Relaxed structures: Si/Si0.9375Ge0.0625 on Si(110)

Each layer is strained to the substrate's lattice, and an alloy is one quasirandom cell.

A superlattice of the two layers (Ge4Si124), relaxed in r2SCAN:
128
Lattice="7.682 0 0 0 10.864 0 0 0 30.7787" pbc="T T T"
Si 0 0.003 0.955
Si 3.841 0.01 0.96
Si 1.924 4.067 0.969
Si 5.758 4.067 0.962
Si 0.002 5.41 0.992
Si 3.839 5.43 0.962
Si 1.924 9.512 0.96
Si 5.757 9.512 0.969
Si -0.001 1.355 2.881
Si 3.842 1.357 2.886
Si 1.921 2.71 2.887
Si 5.761 2.713 2.884
Si 0 6.79 2.892
Si 3.841 6.79 2.882
Si 1.921 8.148 2.879
Si 5.761 8.149 2.886
Si 1.92 4.073 4.804
Si 5.762 4.073 4.804
Si 0 5.431 4.809
Si 3.841 5.431 4.802
Si 1.921 9.505 4.802
Si 5.761 9.505 4.806
Si 0 10.863 4.803
Si 3.841 10.862 4.804
Si 0 1.357 6.723
Si 3.841 1.357 6.724
Si 1.921 2.715 6.725
Si 5.761 2.715 6.724
Si 0 6.79 6.727
Si 3.841 6.789 6.724
Si 1.921 8.147 6.723
Si 5.761 8.147 6.725
Si 0 -0.001 8.645
Si 3.841 -0.001 8.645
Si 1.921 4.073 8.645
Si 5.761 4.073 8.645
Si 0 5.431 8.646
Si 3.841 5.431 8.645
Si 1.921 9.505 8.644
Si 5.761 9.505 8.644
Si 0 1.357 10.566
Si 3.841 1.357 10.566
Si 1.92 2.715 10.566
Si 5.761 2.715 10.566
Si 0 6.789 10.565
Si 3.841 6.789 10.565
Si 1.92 8.147 10.566
Si 5.761 8.147 10.564
Si 1.92 4.072 12.486
Si 5.762 4.073 12.487
Si 0 5.431 12.485
Si 3.841 5.431 12.487
Si 1.921 9.505 12.487
Si 5.761 9.505 12.483
Si 0 10.863 12.487
Si 3.841 10.863 12.487
Si -0.001 1.355 14.409
Si 3.842 1.355 14.409
Si 1.92 2.712 14.406
Si 5.762 2.715 14.409
Si 0 6.791 14.402
Si 3.841 6.79 14.406
Si 1.92 8.147 14.408
Si 5.762 8.147 14.401
Si 1.921 4.074 16.322
Si 5.761 4.073 16.329
Si 0.002 5.429 16.321
Si 3.839 5.431 16.326
Si 1.92 9.504 16.331
Si 5.762 9.503 16.322
Si 0 10.863 16.333
Si 3.841 10.861 16.331
Si 3.837 1.363 18.246
Si 1.923 2.723 18.245
Si 0.004 6.783 18.24
Si 3.837 6.783 18.25
Si 5.761 8.128 18.224
Si 0.004 1.364 18.251
Si 5.759 2.715 18.251
Si 1.921 8.149 18.255
Si 0 5.414 20.149
Si 0.025 0.023 20.18
Si 3.817 0.028 20.175
Si 1.924 4.07 20.174
Si 5.758 4.068 20.175
Si 3.841 5.434 20.179
Si 1.924 9.512 20.177
Ge 5.758 9.511 20.172
Si 0.004 1.363 22.11
Si 3.837 1.364 22.109
Si 1.92 2.724 22.108
Si 5.762 2.718 22.105
Ge 0.003 6.783 22.106
Si 3.837 6.785 22.11
Si 1.944 8.17 22.107
Si 5.738 8.15 22.128
Si 0.001 0.002 24.032
Si 3.84 0.007 24.035
Si 1.924 4.069 24.035
Si 5.758 4.068 24.036
Si 3.838 5.429 24.033
Si 1.924 9.511 24.036
Si 5.758 9.51 24.036
Si 0.003 5.409 24.056
Si 5.761 8.131 25.937
Si 0.004 1.363 25.955
Si 3.837 1.363 25.955
Si 1.924 2.719 25.955
Si 5.758 2.713 25.959
Si 0.004 6.784 25.956
Si 3.838 6.785 25.955
Si 1.921 8.15 25.958
Si 0.025 0.023 27.885
Si 3.817 0.028 27.882
Si 1.924 4.07 27.882
Si 5.758 4.069 27.881
Si 0 5.414 27.863
Si 3.841 5.435 27.884
Si 1.924 9.512 27.881
Ge 5.758 9.511 27.886
Si 0.004 1.365 29.813
Si 3.837 1.366 29.814
Si 1.92 2.727 29.817
Si 5.762 2.719 29.81
Ge 0.004 6.783 29.82
Si 3.837 6.784 29.817
Si 5.737 8.15 29.841
Si 1.945 8.171 29.811
